Relaxed structures from a DFT study of C at the Σ27 (115)[1-10] symmetric tilt grain boundary in fcc Cu

They can include metastable forms and reference structures, such as a clean host or a free molecule. Learned potentials proposed many of the starting structures, and made any amorphous part.

A periodic cell (1 C and 216 Cu atoms), relaxed in r2SCAN with the first 30 atoms held:
217
Lattice="7.5851 0 0 0 13.1378 0 0 0 24.9664" pbc="T T T"
Cu 0 7.559 0.283
Cu 2.528 7.559 0.283
Cu 5.057 7.559 0.283
Cu 1.264 2.945 0.716
Cu 3.793 2.945 0.716
Cu 6.321 2.945 0.716
Cu 1.264 5.498 1.005
Cu 3.793 5.498 1.005
Cu 6.321 5.498 1.005
Cu 0 10.713 0.956
Cu 2.528 10.713 0.956
Cu 5.057 10.713 0.956
Cu 1.264 12.79 1.396
Cu 3.793 12.79 1.396
Cu 6.321 12.79 1.396
Cu 1.264 6.221 23.57
Cu 3.793 6.221 23.57
Cu 6.321 6.221 23.57
Cu 0 4.144 24.01
Cu 2.528 4.144 24.01
Cu 5.057 4.144 24.01
Cu 1.264 12.067 23.961
Cu 3.793 12.067 23.961
Cu 6.321 12.067 23.961
Cu 1.264 9.514 24.25
Cu 3.793 9.514 24.25
Cu 6.321 9.514 24.25
Cu 0 0.99 24.683
Cu 2.528 0.99 24.683
Cu 5.057 0.99 24.683
Cu 1.261 8.742 1.999
Cu 3.79 8.742 1.998
Cu 6.319 8.742 1.998
Cu 0.003 1.608 2.284
Cu 2.532 1.607 2.284
Cu 5.06 1.608 2.284
Cu 2.527 4.115 2.63
Cu 5.056 4.116 2.631
Cu 7.584 4.118 2.632
Cu 2.523 6.703 2.973
Cu 5.052 6.703 2.975
Cu 7.579 6.704 2.977
Cu 1.262 11.001 3.091
Cu 3.79 11 3.09
Cu 6.32 11 3.091
Cu 1.266 0.169 3.805
Cu 3.795 0.169 3.805
Cu 6.325 0.17 3.805
Cu 2.522 9.146 4.103
Cu 5.052 9.146 4.103
Cu 7.579 9.147 4.105
Cu 1.263 2.606 4.216
Cu 3.792 2.604 4.219
Cu 6.32 2.606 4.217
Cu 1.259 5.037 4.603
Cu 3.787 5.034 4.599
Cu 6.316 5.037 4.605
Cu 1.253 7.373 5.205
Cu 3.781 7.372 5.2
Cu 6.31 7.374 5.205
Cu 2.525 11.689 5.153
Cu 5.054 11.689 5.152
Cu 7.582 11.69 5.154
Cu 2.523 1.018 5.756
Cu 5.054 1.019 5.756
Cu 7.581 1.02 5.757
Cu 1.254 9.875 6.128
Cu 3.782 9.872 6.122
Cu 6.312 9.875 6.128
Cu 2.519 3.415 6.225
Cu 5.049 3.416 6.225
Cu 7.577 3.415 6.225
Cu 2.516 5.769 6.7
Cu 5.042 5.769 6.701
Cu 7.572 5.772 6.71
Cu 1.254 12.529 7.163
Cu 3.784 12.532 7.157
Cu 6.313 12.529 7.163
Cu 2.514 8.148 7.263
Cu 5.04 8.148 7.262
Cu 7.57 8.149 7.269
Cu 1.252 1.8 7.782
Cu 3.781 1.803 7.779
Cu 6.308 1.8 7.782
Cu 2.52 10.69 8.117
Cu 5.038 10.688 8.116
Cu 7.571 10.683 8.132
Cu 1.248 4.187 8.284
Cu 3.776 4.186 8.293
Cu 6.303 4.187 8.284
Cu 1.246 6.595 8.746
Cu 3.772 6.588 8.732
Cu 6.297 6.595 8.745
Cu 2.516 0.158 9.24
Cu 5.038 0.161 9.241
Cu 7.57 0.161 9.245
Cu 1.262 8.922 9.259
Cu 3.774 8.911 9.266
Cu 6.287 8.921 9.259
Cu 2.509 2.574 9.832
Cu 5.038 2.577 9.832
Cu 7.565 2.574 9.831
Cu 1.256 11.399 10.155
Cu 3.776 11.389 10.166
Cu 6.295 11.4 10.154
Cu 7.563 5.136 10.253
Cu 2.499 5.156 10.266
Cu 5.041 5.155 10.267
Cu 3.774 7.228 11.181
Cu 1.251 7.258 11.232
Cu 6.297 7.261 11.233
Cu 2.539 9.487 11.25
Cu 5.005 9.487 11.248
Cu 7.564 9.567 11.19
Cu 1.247 0.918 11.378
Cu 3.773 0.904 11.381
Cu 6.301 0.922 11.381
Cu 1.242 3.591 11.721
Cu 3.768 3.587 11.715
Cu 6.296 3.593 11.721
Cu 2.506 11.88 12.238
Cu 5.047 11.881 12.237
Cu 7.57 11.905 12.229
C 7.568 8.211 12.583
Cu 2.522 5.542 12.677
Cu 5.023 5.538 12.679
Cu 7.565 5.508 12.675
Cu 2.506 2.322 13.342
Cu 5.031 2.325 13.342
Cu 1.242 9.798 13.278
Cu 6.296 9.79 13.279
Cu 3.77 9.861 13.3
Cu 7.561 2.337 13.35
Cu 3.778 7.383 13.736
Cu 1.244 0.241 13.8
Cu 3.776 0.234 13.801
Cu 6.305 0.243 13.8
Cu 1.265 7.31 13.812
Cu 6.29 7.305 13.815
Cu 1.249 4.386 14.466
Cu 3.773 4.371 14.459
Cu 6.3 4.387 14.466
Cu 2.488 11.397 14.717
Cu 5.048 11.396 14.717
Cu 7.559 11.404 14.716
Cu 2.52 8.915 15.251
Cu 5.034 8.916 15.251
Cu 7.57 8.917 15.283
Cu 1.243 2.097 15.479
Cu 3.769 2.096 15.478
Cu 6.295 2.098 15.479
Cu 2.524 6.309 15.691
Cu 5.035 6.309 15.693
Cu 7.573 6.29 15.733
Cu 1.236 12.929 16.224
Cu 3.765 12.924 16.215
Cu 6.295 12.93 16.224
Cu 2.514 3.907 16.631
Cu 5.039 3.907 16.63
Cu 7.569 3.897 16.638
Cu 1.249 10.536 16.729
Cu 3.777 10.538 16.727
Cu 6.304 10.535 16.729
Cu 1.26 8.07 17.195
Cu 3.783 8.082 17.199
Cu 6.304 8.071 17.195
Cu 2.51 1.452 17.568
Cu 5.035 1.452 17.569
Cu 7.565 1.453 17.571
Cu 1.26 5.677 17.83
Cu 3.784 5.685 17.823
Cu 6.309 5.677 17.83
Cu 2.511 12.193 18.255
Cu 5.04 12.191 18.255
Cu 7.568 12.194 18.259
Cu 1.257 3.199 18.719
Cu 3.781 3.201 18.72
Cu 6.308 3.2 18.72
Cu 2.52 9.805 18.74
Cu 5.048 9.804 18.74
Cu 7.577 9.802 18.739
Cu 2.525 7.4 19.215
Cu 5.054 7.398 19.215
Cu 7.582 7.397 19.212
Cu 1.252 0.728 19.68
Cu 3.779 0.727 19.675
Cu 6.306 0.728 19.679
Cu 2.526 4.962 19.86
Cu 5.054 4.962 19.86
Cu 7.583 4.959 19.86
Cu 1.256 11.512 20.338
Cu 3.784 11.513 20.338
Cu 6.313 11.513 20.339
Cu 1.262 9.075 20.742
Cu 3.791 9.076 20.742
Cu 6.319 9.075 20.742
Cu 2.524 2.509 20.801
Cu 5.049 2.511 20.8
Cu 7.579 2.512 20.798
Cu 1.268 6.647 21.18
Cu 3.797 6.647 21.178
Cu 6.326 6.646 21.179
Cu 2.523 0.081 21.935
Cu 5.049 0.082 21.934
Cu 7.579 0.082 21.931
Cu 6.32 4.35 21.905
Cu 1.265 4.351 21.906
Cu 3.792 4.352 21.907
Cu 2.526 10.649 22.324
Cu 5.054 10.65 22.324
Cu 7.582 10.65 22.325
Cu 0.004 8.151 22.682
Cu 2.532 8.151 22.681
Cu 5.061 8.151 22.681
Cu 1.261 2.113 22.933
Cu 3.79 2.114 22.936
Cu 6.319 2.113 22.933

A periodic cell (1 C and 216 Cu atoms), relaxed in r2SCAN with the first 30 atoms held:
217
Lattice="7.5851 0 0 0 13.1378 0 0 0 24.9664" pbc="T T T"
Cu 0 7.559 0.283
Cu 2.528 7.559 0.283
Cu 5.057 7.559 0.283
Cu 1.264 2.945 0.716
Cu 3.793 2.945 0.716
Cu 6.321 2.945 0.716
Cu 1.264 5.498 1.005
Cu 3.793 5.498 1.005
Cu 6.321 5.498 1.005
Cu 0 10.713 0.956
Cu 2.528 10.713 0.956
Cu 5.057 10.713 0.956
Cu 1.264 12.79 1.396
Cu 3.793 12.79 1.396
Cu 6.321 12.79 1.396
Cu 1.264 6.221 23.57
Cu 3.793 6.221 23.57
Cu 6.321 6.221 23.57
Cu 0 4.144 24.01
Cu 2.528 4.144 24.01
Cu 5.057 4.144 24.01
Cu 1.264 12.067 23.961
Cu 3.793 12.067 23.961
Cu 6.321 12.067 23.961
Cu 1.264 9.514 24.25
Cu 3.793 9.514 24.25
Cu 6.321 9.514 24.25
Cu 0 0.99 24.683
Cu 2.528 0.99 24.683
Cu 5.057 0.99 24.683
Cu 1.262 8.721 2.022
Cu 3.791 8.72 2.022
Cu 6.32 8.72 2.022
Cu 0.002 1.596 2.285
Cu 2.53 1.596 2.284
Cu 5.06 1.596 2.285
Cu 2.525 4.097 2.634
Cu 5.056 4.097 2.635
Cu 7.583 4.097 2.635
Cu 2.522 6.685 3.001
Cu 5.053 6.686 3.002
Cu 7.58 6.685 3.005
Cu 1.263 10.972 3.078
Cu 3.792 10.971 3.079
Cu 6.321 10.972 3.078
Cu 1.267 0.135 3.802
Cu 3.793 0.134 3.8
Cu 6.321 0.135 3.803
Cu 5.052 9.136 4.15
Cu 1.261 2.557 4.229
Cu 3.789 2.559 4.222
Cu 6.319 2.557 4.23
Cu 2.523 9.136 4.15
Cu 7.58 9.136 4.153
Cu 1.257 4.994 4.608
Cu 3.785 4.997 4.602
Cu 6.315 4.994 4.609
Cu 2.525 11.628 5.135
Cu 5.053 11.628 5.134
Cu 7.582 11.628 5.135
Cu 1.253 7.348 5.241
Cu 3.781 7.349 5.24
Cu 6.309 7.349 5.242
Cu 2.526 0.928 5.776
Cu 5.046 0.928 5.775
Cu 7.58 0.925 5.778
Cu 2.523 3.32 6.23
Cu 5.043 3.32 6.229
Cu 7.575 3.319 6.237
Cu 1.254 9.857 6.207
Cu 3.782 9.856 6.206
Cu 6.311 9.858 6.208
Cu 2.514 5.699 6.681
Cu 5.041 5.699 6.682
Cu 7.571 5.703 6.682
Cu 1.259 12.394 7.176
Cu 3.783 12.396 7.179
Cu 6.307 12.393 7.175
Cu 2.51 8.111 7.323
Cu 5.04 8.112 7.323
Cu 7.568 8.113 7.327
Cu 1.262 1.639 7.816
Cu 3.778 1.64 7.835
Cu 6.297 1.64 7.814
Cu 1.254 4.073 8.25
Cu 3.776 4.068 8.259
Cu 6.299 4.073 8.25
Cu 2.514 10.594 8.263
Cu 5.039 10.596 8.263
Cu 7.57 10.594 8.264
Cu 1.245 6.484 8.688
Cu 3.77 6.483 8.685
Cu 6.297 6.485 8.688
Cu 7.57 13.034 9.294
Cu 2.527 13.056 9.345
Cu 5.026 13.054 9.345
Cu 1.245 8.793 9.399
Cu 3.772 8.789 9.392
Cu 6.299 8.797 9.398
Cu 2.531 2.484 9.839
Cu 5.022 2.482 9.837
Cu 7.57 2.486 9.759
Cu 2.512 5.025 10.218
Cu 5.029 5.024 10.216
Cu 7.562 5.032 10.213
Cu 1.247 11.101 10.386
Cu 3.774 11.071 10.387
Cu 6.301 11.104 10.387
Cu 1.246 6.99 11.111
Cu 3.778 7.004 11.105
Cu 6.305 6.992 11.11
Cu 1.286 0.833 11.367
Cu 6.268 0.827 11.364
Cu 3.775 0.963 11.438
Cu 2.505 9.102 11.516
Cu 5.038 9.107 11.514
Cu 7.564 9.11 11.513
C 7.567 2.224 11.676
Cu 3.771 3.613 11.765
Cu 1.281 3.661 11.8
Cu 6.258 3.655 11.796
Cu 2.517 12.022 12.268
Cu 5.028 12.024 12.267
Cu 7.565 11.994 12.29
Cu 2.517 5.598 12.752
Cu 5.037 5.596 12.753
Cu 7.568 5.615 12.776
Cu 1.243 10.112 13.306
Cu 3.77 10.119 13.3
Cu 6.295 10.116 13.306
Cu 2.528 2.424 13.47
Cu 5.013 2.427 13.473
Cu 1.253 7.622 13.536
Cu 3.779 7.619 13.532
Cu 6.304 7.627 13.531
Cu 7.563 2.481 13.577
Cu 1.25 0.341 13.879
Cu 3.773 0.336 13.874
Cu 6.297 0.342 13.879
Cu 3.776 4.439 14.518
Cu 1.26 4.462 14.542
Cu 6.291 4.462 14.544
Cu 2.505 11.544 14.807
Cu 5.036 11.545 14.808
Cu 7.563 11.541 14.813
Cu 2.512 9.024 15.187
Cu 5.042 9.026 15.187
Cu 7.569 9.025 15.189
Cu 2.52 6.463 15.534
Cu 5.039 6.465 15.535
Cu 7.572 6.466 15.532
Cu 1.256 2.17 15.612
Cu 3.772 2.166 15.59
Cu 6.285 2.172 15.613
Cu 1.241 13.015 16.315
Cu 3.77 13.014 16.315
Cu 6.298 13.016 16.315
Cu 2.521 4.008 16.669
Cu 5.034 4.008 16.67
Cu 7.57 4.006 16.658
Cu 3.778 10.602 16.75
Cu 1.25 10.601 16.753
Cu 6.305 10.601 16.753
Cu 1.254 8.161 17.139
Cu 3.782 8.166 17.141
Cu 6.311 8.159 17.139
Cu 2.514 1.512 17.673
Cu 5.035 1.511 17.675
Cu 7.568 1.51 17.676
Cu 1.257 5.8 17.747
Cu 6.313 5.8 17.748
Cu 3.785 5.805 17.753
Cu 2.514 12.239 18.314
Cu 5.041 12.24 18.314
Cu 7.57 12.238 18.313
Cu 1.254 3.288 18.727
Cu 3.783 3.287 18.735
Cu 6.312 3.288 18.726
Cu 2.521 9.854 18.751
Cu 5.048 9.855 18.752
Cu 7.577 9.851 18.75
Cu 2.525 7.466 19.182
Cu 5.055 7.466 19.182
Cu 7.583 7.463 19.182
Cu 1.252 0.759 19.748
Cu 6.307 0.759 19.747
Cu 3.78 0.76 19.751
Cu 2.526 5.049 19.819
Cu 5.056 5.049 19.819
Cu 7.583 5.048 19.817
Cu 1.256 11.539 20.375
Cu 3.786 11.539 20.375
Cu 6.314 11.539 20.375
Cu 1.263 9.103 20.747
Cu 3.791 9.103 20.748
Cu 6.32 9.104 20.747
Cu 2.522 2.571 20.796
Cu 5.053 2.571 20.796
Cu 7.58 2.569 20.795
Cu 1.27 6.691 21.163
Cu 3.798 6.691 21.163
Cu 6.327 6.69 21.164
Cu 1.263 4.397 21.885
Cu 3.792 4.397 21.886
Cu 6.321 4.397 21.885
Cu 2.522 0.104 21.972
Cu 5.05 0.102 21.972
Cu 7.578 0.104 21.97
Cu 2.526 10.653 22.338
Cu 5.055 10.653 22.339
Cu 7.583 10.654 22.339
Cu 0.004 8.157 22.686
Cu 2.532 8.156 22.686
Cu 5.061 8.156 22.685
Cu 1.262 2.145 22.933
Cu 3.79 2.144 22.931
Cu 6.318 2.145 22.933

A periodic cell (1 C and 215 Cu atoms), relaxed in r2SCAN with the first 30 atoms held:
216
Lattice="7.5851 0 0 0 13.1378 0 0 0 24.9664" pbc="T T T"
Cu 0 7.559 0.283
Cu 2.528 7.559 0.283
Cu 5.057 7.559 0.283
Cu 1.264 2.945 0.716
Cu 3.793 2.945 0.716
Cu 6.321 2.945 0.716
Cu 1.264 5.498 1.005
Cu 3.793 5.498 1.005
Cu 6.321 5.498 1.005
Cu 0 10.713 0.956
Cu 2.528 10.713 0.956
Cu 5.057 10.713 0.956
Cu 1.264 12.79 1.396
Cu 3.793 12.79 1.396
Cu 6.321 12.79 1.396
Cu 1.264 6.221 23.57
Cu 3.793 6.221 23.57
Cu 6.321 6.221 23.57
Cu 0 4.144 24.01
Cu 2.528 4.144 24.01
Cu 5.057 4.144 24.01
Cu 1.264 12.067 23.961
Cu 3.793 12.067 23.961
Cu 6.321 12.067 23.961
Cu 1.264 9.514 24.25
Cu 3.793 9.514 24.25
Cu 6.321 9.514 24.25
Cu 0 0.99 24.683
Cu 2.528 0.99 24.683
Cu 5.057 0.99 24.683
Cu 1.262 8.723 2.032
Cu 3.792 8.722 2.034
Cu 6.316 8.72 2.034
Cu 0.006 1.595 2.288
Cu 2.534 1.596 2.291
Cu 5.063 1.595 2.288
Cu 2.524 4.094 2.636
Cu 5.053 4.091 2.639
Cu 7.582 4.092 2.636
Cu 2.521 6.687 3.007
Cu 5.046 6.676 3.001
Cu 7.58 6.681 3.005
Cu 1.267 10.979 3.091
Cu 3.796 10.978 3.09
Cu 6.321 10.975 3.092
Cu 1.274 0.142 3.817
Cu 3.803 0.139 3.817
Cu 6.329 0.137 3.817
Cu 3.79 2.55 4.24
Cu 6.32 2.543 4.24
Cu 1.261 2.554 4.241
Cu 2.527 9.147 4.168
Cu 5.049 9.144 4.177
Cu 7.582 9.142 4.165
Cu 1.251 4.992 4.609
Cu 3.774 4.985 4.609
Cu 6.311 4.971 4.612
Cu 3.772 7.343 5.249
Cu 6.305 7.326 5.209
Cu 1.258 7.353 5.249
Cu 0.008 11.645 5.157
Cu 2.536 11.643 5.162
Cu 5.058 11.637 5.166
Cu 0.007 0.918 5.818
Cu 2.531 0.917 5.82
Cu 5.058 0.908 5.818
Cu 2.513 3.307 6.248
Cu 5.046 3.29 6.244
Cu 7.573 3.309 6.247
Cu 1.264 9.876 6.227
Cu 3.783 9.867 6.248
Cu 6.324 9.881 6.224
Cu 2.49 5.7 6.689
Cu 5.028 5.674 6.668
Cu 7.57 5.699 6.69
Cu 3.799 12.385 7.249
Cu 6.336 12.39 7.243
Cu 5.066 8.096 7.282
Cu 7.558 8.117 7.28
Cu 1.272 12.387 7.252
Cu 2.488 8.136 7.361
Cu 1.254 1.628 7.88
Cu 3.781 1.611 7.883
Cu 6.311 1.611 7.881
Cu 3.772 4.048 8.248
Cu 6.298 4.044 8.249
Cu 1.239 4.088 8.255
Cu 0.034 10.545 8.3
Cu 2.516 10.576 8.319
Cu 5.087 10.589 8.292
Cu 3.78 6.459 8.658
Cu 6.282 6.454 8.661
Cu 1.174 6.582 8.714
Cu 3.864 8.805 9.341
Cu 6.381 8.741 9.369
Cu 7.579 13.044 9.466
Cu 2.516 13.06 9.47
Cu 5.052 13.054 9.465
Cu 7.568 2.498 9.85
C 2.497 7.514 9.83
Cu 2.507 2.516 9.851
Cu 5.038 2.494 9.853
Cu 2.493 5.006 10.206
Cu 5.034 4.979 10.2
Cu 7.541 4.987 10.199
Cu 1.244 10.996 10.41
Cu 3.779 11.03 10.421
Cu 6.316 11.005 10.413
Cu 1.177 6.93 11.148
Cu 6.3 6.931 11.1
Cu 3.828 6.909 11.163
Cu 2.467 9.009 11.352
Cu 1.248 1.077 11.473
Cu 3.777 1.065 11.466
Cu 6.308 1.064 11.468
Cu 5.067 9.039 11.495
Cu 7.553 9.04 11.487
Cu 1.236 3.637 11.77
Cu 3.761 3.632 11.77
Cu 6.292 3.618 11.771
Cu 2.509 12.138 12.182
Cu 5.042 12.136 12.192
Cu 7.571 12.133 12.186
Cu 2.505 5.576 12.805
Cu 5.045 5.565 12.797
Cu 7.557 5.572 12.793
Cu 1.259 10.164 13.157
Cu 3.746 10.16 13.151
Cu 6.299 10.188 13.204
Cu 2.502 2.433 13.44
Cu 5.029 2.425 13.438
Cu 7.559 2.429 13.44
Cu 1.246 7.643 13.503
Cu 3.781 7.629 13.521
Cu 6.303 7.648 13.477
Cu 1.245 0.346 13.862
Cu 3.768 0.346 13.862
Cu 6.302 0.342 13.865
Cu 1.242 4.415 14.541
Cu 3.773 4.414 14.541
Cu 6.302 4.409 14.544
Cu 2.502 11.537 14.748
Cu 5.019 11.538 14.749
Cu 7.569 11.538 14.753
Cu 2.512 9.054 15.116
Cu 5.041 9.056 15.114
Cu 7.569 9.054 15.116
Cu 2.514 6.46 15.496
Cu 5.049 6.458 15.496
Cu 7.567 6.463 15.489
Cu 1.24 2.156 15.568
Cu 3.77 2.157 15.569
Cu 6.297 2.152 15.57
Cu 1.238 13.001 16.288
Cu 3.765 13.001 16.288
Cu 6.293 12.996 16.287
Cu 2.512 3.985 16.671
Cu 5.04 3.981 16.672
Cu 7.57 3.982 16.673
Cu 1.246 10.598 16.713
Cu 3.774 10.598 16.713
Cu 6.302 10.599 16.711
Cu 1.253 8.162 17.083
Cu 3.784 8.162 17.083
Cu 6.31 8.164 17.084
Cu 2.508 1.505 17.643
Cu 5.036 1.502 17.646
Cu 7.564 1.503 17.644
Cu 1.254 5.801 17.715
Cu 3.785 5.801 17.716
Cu 6.314 5.801 17.72
Cu 2.511 12.234 18.294
Cu 5.038 12.234 18.293
Cu 7.567 12.235 18.293
Cu 1.254 3.268 18.735
Cu 3.78 3.268 18.736
Cu 6.309 3.27 18.733
Cu 2.518 9.849 18.719
Cu 5.046 9.851 18.72
Cu 7.574 9.851 18.719
Cu 2.526 7.463 19.146
Cu 5.053 7.465 19.148
Cu 7.581 7.465 19.147
Cu 1.249 0.758 19.728
Cu 3.776 0.759 19.729
Cu 6.306 0.757 19.729
Cu 2.526 5.049 19.796
Cu 5.054 5.049 19.797
Cu 7.583 5.048 19.797
Cu 1.255 11.538 20.359
Cu 3.783 11.538 20.36
Cu 6.312 11.538 20.359
Cu 1.261 9.103 20.725
Cu 3.789 9.104 20.726
Cu 6.318 9.104 20.726
Cu 2.521 2.561 20.801
Cu 5.051 2.562 20.799
Cu 7.577 2.562 20.798
Cu 1.269 6.693 21.146
Cu 3.797 6.693 21.146
Cu 6.326 6.693 21.145
Cu 1.263 4.399 21.878
Cu 3.792 4.399 21.877
Cu 6.32 4.4 21.877
Cu 2.521 0.102 21.963
Cu 5.049 0.102 21.959
Cu 7.577 0.103 21.961
Cu 2.525 10.654 22.33
Cu 5.054 10.653 22.329
Cu 7.582 10.653 22.33
Cu 0.004 8.158 22.676
Cu 2.532 8.158 22.676
Cu 5.061 8.158 22.675
Cu 1.26 2.145 22.933
Cu 3.79 2.146 22.934
Cu 6.318 2.146 22.934

A slab (1 C and 216 Cu atoms), relaxed in r2SCAN with the first 30 atoms held:
217
Lattice="7.5851 0 0 0 13.1378 0 0 0 37.52" pbc="T T F"
Cu 1.266 6.223 17.369
Cu 3.794 6.223 17.369
Cu 6.323 6.223 17.369
Cu 1.266 12.188 17.697
Cu 3.794 12.188 17.697
Cu 6.323 12.188 17.697
Cu 0.002 4.132 17.846
Cu 2.53 4.132 17.846
Cu 5.058 4.132 17.846
Cu 1.266 9.626 17.923
Cu 3.794 9.626 17.923
Cu 6.323 9.626 17.923
Cu 0.002 1.092 18.563
Cu 2.53 1.092 18.563
Cu 5.058 1.092 18.563
Cu 0.002 7.661 18.952
Cu 2.53 7.661 18.952
Cu 5.058 7.661 18.952
Cu 1.266 3.057 19.593
Cu 3.794 3.057 19.593
Cu 6.323 3.057 19.593
Cu 0.002 10.701 19.669
Cu 2.53 10.701 19.669
Cu 5.058 10.701 19.669
Cu 1.266 5.619 19.819
Cu 3.794 5.619 19.819
Cu 6.323 5.619 19.819
Cu 1.266 12.792 20.146
Cu 3.794 12.792 20.146
Cu 6.323 12.792 20.146
C 1.248 4.008 6.462
Cu 2.56 5.374 6.451
Cu 5.04 5.386 6.491
Cu 7.52 5.37 6.451
Cu 6.307 9.75 7.04
Cu 1.251 9.756 7.042
Cu 3.78 9.75 7.041
Cu 2.535 2.734 7.063
Cu 7.552 2.731 7.063
Cu 5.045 2.8 7.148
Cu 1.258 0.504 7.473
Cu 3.789 0.538 7.461
Cu 6.309 0.536 7.462
Cu 3.779 7.247 7.53
Cu 6.304 7.246 7.529
Cu 1.248 7.254 7.535
Cu 2.518 11.541 8.216
Cu 5.043 11.538 8.214
Cu 7.569 11.54 8.218
Cu 3.788 4.65 8.422
Cu 6.295 4.649 8.423
Cu 1.251 4.647 8.455
Cu 2.518 8.932 8.936
Cu 5.045 8.947 8.946
Cu 7.569 8.933 8.935
Cu 1.251 2.244 9.206
Cu 3.772 2.259 9.185
Cu 6.315 2.258 9.186
Cu 2.52 6.483 9.612
Cu 5.044 6.483 9.617
Cu 7.569 6.483 9.611
Cu 1.248 13.007 9.831
Cu 3.777 13.016 9.817
Cu 6.306 13.016 9.818
Cu 1.254 10.632 10.342
Cu 3.776 10.638 10.349
Cu 6.316 10.641 10.348
Cu 2.522 3.99 10.494
Cu 5.046 3.988 10.487
Cu 7.569 3.99 10.494
Cu 1.255 8.223 10.97
Cu 3.785 8.225 10.974
Cu 6.311 8.226 10.975
Cu 2.521 1.521 11.249
Cu 5.045 1.523 11.245
Cu 7.57 1.521 11.248
Cu 1.258 5.77 11.659
Cu 3.787 5.771 11.667
Cu 6.315 5.771 11.668
Cu 2.519 12.278 11.895
Cu 5.047 12.28 11.885
Cu 7.577 12.276 11.894
Cu 2.521 9.911 12.446
Cu 5.053 9.917 12.447
Cu 7.582 9.909 12.446
Cu 1.259 3.219 12.52
Cu 3.79 3.222 12.527
Cu 6.313 3.221 12.528
Cu 2.526 7.49 12.992
Cu 5.054 7.49 12.991
Cu 7.584 7.489 12.992
Cu 1.257 0.793 13.371
Cu 3.785 0.79 13.368
Cu 6.314 0.79 13.369
Cu 0.002 4.988 13.665
Cu 2.526 4.988 13.665
Cu 5.056 4.989 13.662
Cu 1.26 11.581 14.011
Cu 3.789 11.582 14.01
Cu 6.316 11.583 14.012
Cu 1.265 9.145 14.486
Cu 3.793 9.145 14.481
Cu 6.322 9.145 14.48
Cu 2.527 2.53 14.599
Cu 5.054 2.525 14.602
Cu 7.582 2.53 14.598
Cu 1.269 6.679 14.954
Cu 3.797 6.678 14.954
Cu 6.326 6.678 14.953
Cu 2.524 0.13 15.627
Cu 5.052 0.128 15.625
Cu 7.581 0.129 15.624
Cu 1.265 4.366 15.724
Cu 3.795 4.367 15.722
Cu 6.32 4.366 15.722
Cu 0 10.746 16.029
Cu 2.529 10.745 16.029
Cu 5.057 10.744 16.03
Cu 0.005 8.187 16.426
Cu 2.535 8.186 16.426
Cu 5.062 8.188 16.426
Cu 1.262 2.099 16.733
Cu 3.791 2.1 16.735
Cu 6.32 2.1 16.735
Cu 1.263 8.668 20.779
Cu 3.791 8.669 20.779
Cu 6.32 8.668 20.779
Cu 0.006 1.618 21.091
Cu 2.534 1.618 21.091
Cu 5.063 1.618 21.09
Cu 0.001 4.176 21.486
Cu 2.529 4.176 21.486
Cu 5.058 4.176 21.484
Cu 1.265 10.932 21.791
Cu 3.794 10.932 21.791
Cu 6.322 10.932 21.791
Cu 2.523 6.698 21.89
Cu 5.051 6.698 21.89
Cu 7.58 6.698 21.89
Cu 1.268 0.108 22.562
Cu 3.797 0.109 22.562
Cu 6.325 0.109 22.562
Cu 2.526 9.095 22.917
Cu 5.054 9.094 22.916
Cu 7.583 9.095 22.917
Cu 1.266 2.579 23.034
Cu 3.795 2.578 23.034
Cu 6.323 2.578 23.034
Cu 1.263 5.013 23.504
Cu 3.792 5.013 23.503
Cu 6.319 5.013 23.503
Cu 0 11.553 23.845
Cu 2.529 11.553 23.845
Cu 5.057 11.553 23.845
Cu 1.257 7.357 24.148
Cu 3.785 7.357 24.148
Cu 6.314 7.356 24.148
Cu 2.527 0.926 24.519
Cu 5.055 0.925 24.52
Cu 7.584 0.926 24.52
Cu 1.259 9.79 24.994
Cu 3.787 9.79 24.994
Cu 6.316 9.79 24.994
Cu 2.526 3.344 25.073
Cu 5.054 3.344 25.074
Cu 7.582 3.344 25.073
Cu 2.521 5.704 25.628
Cu 5.049 5.704 25.627
Cu 7.577 5.704 25.628
Cu 1.258 12.342 25.835
Cu 3.786 12.342 25.835
Cu 6.315 12.342 25.835
Cu 2.517 8.085 26.262
Cu 5.046 8.085 26.262
Cu 7.574 8.085 26.262
Cu 1.256 1.654 26.542
Cu 3.784 1.654 26.542
Cu 6.312 1.654 26.543
Cu 2.516 10.568 27.025
Cu 5.044 10.569 27.025
Cu 7.572 10.568 27.025
Cu 1.256 4.063 27.182
Cu 3.784 4.063 27.183
Cu 6.313 4.063 27.183
Cu 1.25 6.443 27.697
Cu 3.779 6.443 27.697
Cu 6.307 6.443 27.697
Cu 2.516 13.041 27.891
Cu 5.044 13.041 27.891
Cu 7.573 13.041 27.891
Cu 1.249 8.828 28.301
Cu 3.777 8.829 28.301
Cu 6.305 8.829 28.301
Cu 2.516 2.352 28.582
Cu 5.045 2.352 28.582
Cu 7.573 2.352 28.582
Cu 1.249 11.211 29.098
Cu 3.778 11.211 29.098
Cu 6.306 11.211 29.097
Cu 2.515 4.981 29.314
Cu 5.043 4.981 29.314
Cu 7.571 4.981 29.314
Cu 1.25 0.649 29.978
Cu 3.778 0.648 29.978
Cu 6.306 0.649 29.978
Cu 1.256 7.126 30.049
Cu 3.784 7.126 30.049
Cu 6.313 7.126 30.049
Cu 2.515 9.374 30.355
Cu 5.044 9.374 30.355
Cu 7.572 9.374 30.355
Cu 1.251 3.175 30.469
Cu 3.78 3.174 30.469
Cu 6.308 3.174 30.469
Cu 2.512 11.903 31.021
Cu 5.041 11.903 31.021
Cu 7.569 11.903 31.02
